Relaxed structures: R-3m AgScO2(0001) on C2/m Ga2O3(100)

2 cells of AgScO2(0001) on 1 of Ga2O3(100), with [11-20] along [010]; the film is strained by +4.8% and −5.0% in the plane and +0.3% along its normal. The learned potential PET-MAD placed the film on the substrate, for up to three pairs of terminations. DFT then relaxed up to 6 Å on each side of the interface, with the rest of the substrate held and the rest of the film rigid, and the same atoms of each slab alone.

The interface (6 Ag, 16 Ga, 36 O and 6 Sc atoms), relaxed in r2SCAN+rVV10:
64
Lattice="3.0397 0 0 0 5.807 0 0 0 56" pbc="T T F"
O 1.518 1.219 7.242
O 1.52 4.522 7.26
Ga 3.038 5.777 7.519
Ga 1.519 2.866 8.12
O 3.039 2.854 9.181
O 0 5.8 9.41
Ga 1.52 5.769 10.424
Ga 3.038 2.958 11.13
O 1.519 1.573 11.335
O 1.518 4.153 11.265
O 0 0.141 13.242
O 0 2.749 13.154
Ga 1.52 1.353 13.322
Ga 0 4.341 14.129
O 1.52 4.299 15.168
O 1.52 1.485 15.252
Ga 0 1.442 16.291
Ga 1.52 4.431 17.099
O 0 5.643 17.178
O 0 3.035 17.266
O 1.52 4.206 19.095
O 1.52 1.599 19.183
Ga 0 2.811 19.263
Ga 1.52 5.799 20.071
O 0 5.756 21.109
O 0 2.943 21.193
Ga 1.52 2.9 22.232
Ga 0 0.081 23.04
O 1.52 1.293 23.12
O 1.52 4.492 23.208
O 3.038 5.66 25.032
O 3.038 3.066 25.108
Ga 1.518 4.268 25.209
Ga 3.036 1.455 25.973
O 1.516 1.421 26.997
O 1.514 4.367 27.153
Ga 3.034 4.331 28.198
Ga 1.514 1.479 28.908
O 3.031 0.164 29.082
O 3.034 2.706 29.083
Ag 0.067 0.51 31.35
O 1.582 5.075 32.807
O 0.062 2.065 32.903
Sc 0.061 4.033 33.781
Sc 1.581 1.164 34.012
O 0.061 0.092 34.941
O 1.581 3.088 34.911
Ag 0.06 0.155 36.989
Ag 1.58 3.059 36.989
O 0.061 0.178 39.059
O 1.581 3.082 39.059
Sc 0.061 2.092 40.092
Sc 1.581 4.995 40.092
O 1.58 1.101 41.128
O 0.06 4.005 41.128
Ag 1.58 1.123 43.197
Ag 0.06 4.027 43.197
O 1.581 1.179 45.251
O 0.063 4.014 45.26
Sc 0.06 0.111 46.198
Sc 1.582 3.072 46.359
O 1.581 4.994 47.273
O 0.062 2.053 47.363
Ag 1.583 0.922 48.75

The strained slab of R-3m AgScO2(0001) alone (6 Ag, 12 O and 6 Sc atoms), relaxed in r2SCAN+rVV10:
24
Lattice="3.0397 0 0 0 5.807 0 0 0 30.72" pbc="T T F"
Ag 0.046 0.348 6.672
O 1.566 5.007 8.058
O 0.046 2.05 8.164
Sc 0.046 3.982 9.065
Sc 1.566 1.145 9.27
O 0.046 0.064 10.193
O 1.566 3.052 10.179
Ag 0.046 0.128 12.255
Ag 1.566 3.031 12.255
O 0.047 0.151 14.324
O 1.567 3.054 14.324
Sc 0.047 2.064 15.358
Sc 1.567 4.968 15.358
O 1.566 1.074 16.393
O 0.046 3.978 16.393
Ag 1.566 1.096 18.462
Ag 0.046 3.999 18.462
O 1.567 1.151 20.516
O 0.049 3.987 20.526
Sc 0.046 0.083 21.463
Sc 1.568 3.045 21.625
O 1.568 4.966 22.539
O 0.048 2.026 22.629
Ag 1.569 0.895 24.015
